Relaxed point defects in Ba3SbBO3 (P63/mmc)

Each is one defect in a periodic cell, named by the atoms that it adds and removes. Nearby atoms may have rearranged, and its site needn't be the most stable one. Unless it was free, the lattice is the bulk crystal's, which may come from another functional.

B in place of one O atom (B7Ba18O17Sb6, charge -1), relaxed in r2SCAN+rVV10:
48
Lattice="8.3567 4.8248 0 0 9.6495 0 0 0 14.5353" pbc="T T T"
Sb 2.811 4.878 0.086
Ba 5.814 6.562 1.534
Ba 8.307 11.353 1.461
Ba 2.58 1.643 1.594
B 0.023 3.651 1.737
B 0.105 2.942 3.235
Ba 5.583 9.636 3.533
O 5.618 4.574 3.62
Ba 2.854 4.8 3.613
O 4.018 7.32 3.648
B 2.804 7.997 3.649
O 2.793 9.388 3.627
Ba 0.022 9.608 3.629
O 1.596 7.292 3.68
O 4.409 12.14 3.656
O 6.823 12.13 3.685
B 5.61 12.832 3.652
O 7.187 7.38 3.775
O 1.27 2.528 3.908
Ba 5.622 6.466 5.687
Ba 2.828 11.255 5.723
Ba 0.02 6.478 5.763
Sb 2.786 4.834 7.285
Sb 0.004 9.618 7.282
Sb 5.623 9.649 7.281
Ba 5.546 3.234 8.869
Ba 2.795 8.042 8.872
Ba 8.346 8.036 8.911
B 2.753 1.628 10.901
O 1.554 2.326 10.944
O 3.959 2.323 10.871
O 5.531 5.059 10.898
B 5.534 6.449 10.908
O 1.172 7.142 10.871
O 4.326 7.141 10.912
O 6.734 7.146 10.913
O 2.752 9.886 10.869
O 8.324 9.884 10.946
B 8.323 11.276 10.904
O 7.117 11.968 10.891
Ba 2.742 4.832 10.963
Ba 8.324 4.86 10.955
Ba 5.551 9.657 10.953
Ba 5.506 3.244 12.975
Ba 2.764 8.057 12.962
Ba 8.292 8.135 13.183
Sb 8.324 14.38 14.415
Sb 5.339 9.779 14.49

B in place of one O atom (B7Ba18O17Sb6, charge -3), loosely relaxed in r2SCAN+rVV10:
48
Lattice="8.3567 4.8248 0 0 9.6495 0 0 0 14.5353" pbc="T T T"
Ba 8.339 11.169 1.451
Ba 2.491 1.792 1.574
Ba 5.829 6.611 1.569
B 0.016 3.565 1.784
B 0.009 2.906 3.318
Ba 2.805 4.776 3.481
Ba 5.56 9.591 3.47
O 2.742 9.365 3.647
Ba 8.354 14.418 3.556
O 5.61 4.541 3.658
O 1.566 7.256 3.691
O 3.98 7.303 3.655
B 2.766 7.978 3.659
O 4.381 12.118 3.665
O 6.792 12.087 3.698
B 5.589 12.803 3.668
O 7.143 7.312 3.941
O 1.2 2.494 3.988
Ba 5.558 6.419 5.684
Ba 0.003 6.455 5.732
Ba 2.799 11.228 5.688
Sb 2.759 4.827 7.286
Sb 5.606 9.652 7.293
Sb 8.354 14.421 7.299
Ba 0.005 3.234 8.928
Ba 5.559 3.233 8.865
Ba 2.796 8.059 8.861
O 5.557 5.079 10.821
O 1.193 7.169 10.848
O 4.357 7.167 10.849
O 2.781 9.905 10.828
B 2.782 1.645 10.88
O 1.582 2.34 10.933
O 3.985 2.342 10.861
B 5.559 6.469 10.862
O 6.76 7.162 10.898
O 8.343 9.911 10.932
B 8.345 11.301 10.883
O 7.141 11.994 10.866
Ba 2.762 4.866 11.005
Ba 8.352 4.878 10.999
Ba 5.589 9.678 11
Ba 5.55 3.279 12.995
Ba 2.776 8.082 12.988
Ba 0 3.351 13.342
Sb 0.004 9.517 14.427
Sb 3.021 5.019 14.463
Sb 5.316 9.845 14.467

B in place of one O atom (B7Ba18O17Sb6, charge +2, atomic moments summing to 0.4 μB), loosely relaxed in r2SCAN+rVV10:
48
Lattice="8.3567 4.8248 0 0 9.6495 0 0 0 14.5353" pbc="T T T"
Sb 6.1 9.585 0.229
Sb 2.212 4.733 0.265
B 0.045 3.998 1.322
Ba 5.52 6.376 1.572
Ba 2.837 11.177 1.596
Ba 8.339 11.729 1.675
B 0.004 3.048 2.796
O 1.194 2.611 3.377
O 7.158 7.452 3.366
B 5.572 3.221 3.726
O 5.558 4.615 3.67
Ba 2.772 4.817 3.728
O 3.976 7.339 3.668
B 2.778 8.04 3.73
O 2.788 9.434 3.683
Ba 5.579 9.639 3.722
O 4.377 12.164 3.674
Ba 8.352 4.95 3.785
O 1.562 7.36 3.815
O 6.789 12.193 3.814
Ba 2.808 1.632 5.738
Ba 5.536 6.457 5.737
Ba 8.352 11.424 5.903
Sb 2.793 4.844 7.293
Sb 8.353 4.87 7.315
Sb 5.557 9.666 7.289
Ba 8.355 8.035 8.802
Ba 5.542 3.206 8.896
Ba 2.812 8.028 8.901
O 1.604 2.25 10.816
O 6.736 7.074 10.809
Ba 2.742 4.778 10.898
B 5.541 6.384 10.938
Ba 5.604 9.605 10.901
O 8.351 9.846 10.851
B 2.8 11.209 10.939
B 8.352 11.231 10.926
Ba 8.355 14.445 10.86
O 5.535 4.993 11.005
O 1.201 7.104 10.962
O 4.338 7.08 11.015
O 2.805 9.818 11.008
O 4.004 11.906 11.006
O 7.145 11.928 10.957
Ba 8.348 7.912 12.808
Ba 5.623 12.808 12.948
Ba 2.737 7.988 12.963
Sb 8.352 4.915 14.489

B in place of one O atom (B7Ba18O17Sb6, charge -2, atomic moments summing to 0.4 μB), relaxed in r2SCAN+rVV10:
48
Lattice="8.3567 4.8248 0 0 9.6495 0 0 0 14.5353" pbc="T T T"
Ba 8.34 11.234 1.442
Ba 2.491 1.753 1.569
Ba 5.837 6.591 1.573
B 0.006 3.558 1.794
B 0.004 2.909 3.326
Ba 2.822 4.79 3.517
Ba 5.546 9.611 3.515
O 5.598 4.552 3.631
B 2.771 7.985 3.647
O 2.752 9.374 3.627
B 5.586 12.812 3.647
Ba 8.354 14.421 3.603
O 1.566 7.27 3.672
O 3.983 7.308 3.657
O 4.38 12.124 3.65
O 6.794 12.102 3.674
O 7.138 7.333 3.949
O 1.211 2.522 3.975
Ba 5.559 6.425 5.716
Ba 2.798 11.243 5.71
Ba 8.354 11.28 5.743
Sb 2.752 4.822 7.282
Sb -0.001 9.594 7.286
Sb 5.609 9.65 7.289
Ba -0.001 3.222 8.921
Ba 5.553 3.228 8.861
Ba 2.797 8.052 8.858
O 5.563 5.078 10.84
O 2.777 9.902 10.839
B 2.777 1.642 10.887
O 1.577 2.338 10.944
O 3.982 2.338 10.861
B 5.563 6.468 10.884
O 1.195 7.157 10.857
O 4.359 7.163 10.86
O 6.764 7.163 10.937
O 8.346 9.9 10.942
B 8.347 11.29 10.888
O 7.142 11.983 10.863
Ba 2.77 4.854 10.974
Ba 8.354 4.869 10.976
Ba 5.578 9.682 10.976
Ba 5.544 3.265 12.981
Ba 2.793 8.084 12.976
Ba 0 3.328 13.245
Sb 8.356 14.354 14.429
Sb 2.994 4.991 14.482
Sb 5.34 9.825 14.477

B in place of one Sb atom (B7Ba18O18Sb5, charge -2), loosely relaxed in r2SCAN+rVV10:
48
Lattice="8.3567 4.8248 0 0 9.6495 0 0 0 14.5353" pbc="T T T"
Ba 5.763 6.321 1.426
Ba 0.001 6.623 1.441
Ba 2.627 11.155 1.45
Ba 0.005 9.651 3.401
Ba 2.794 4.836 3.521
Ba 5.573 9.645 3.509
O 1.222 2.532 3.594
B 0.012 3.219 3.602
O 0.016 4.605 3.614
O 5.573 4.596 3.598
O 1.602 7.33 3.598
O 4 7.337 3.622
O 7.159 7.353 3.599
B 2.802 8.036 3.609
O 2.808 9.428 3.596
O 4.369 12.16 3.612
O 6.779 12.161 3.596
B 5.571 12.854 3.599
Ba 0.007 6.445 5.623
Ba 5.587 6.413 5.627
Ba 2.772 11.248 5.621
Sb 2.789 4.82 7.264
Sb 0.004 9.646 7.262
Sb 5.576 9.649 7.264
Ba 0.012 3.191 8.895
Ba 5.593 3.229 8.894
Ba 2.764 8.052 8.891
B 2.797 1.615 10.922
O 1.586 2.304 10.926
O 3.997 2.311 10.907
O 0.002 5.032 10.906
O 5.564 5.047 10.923
B 5.557 6.439 10.914
O 1.2 7.114 10.925
O 4.355 7.131 10.896
O 6.768 7.127 10.922
O 2.786 9.872 10.925
B 8.351 11.243 10.918
O 7.149 11.946 10.927
Ba 2.783 4.819 10.996
Ba 5.565 9.644 11.006
Ba 0.004 9.644 11.145
Ba 0.003 3.033 13.078
Ba 2.615 8.146 13.091
Ba 5.729 12.949 13.076
Sb 2.796 4.837 14.524
B 0.004 9.647 14.521
Sb 5.572 9.634 14.524
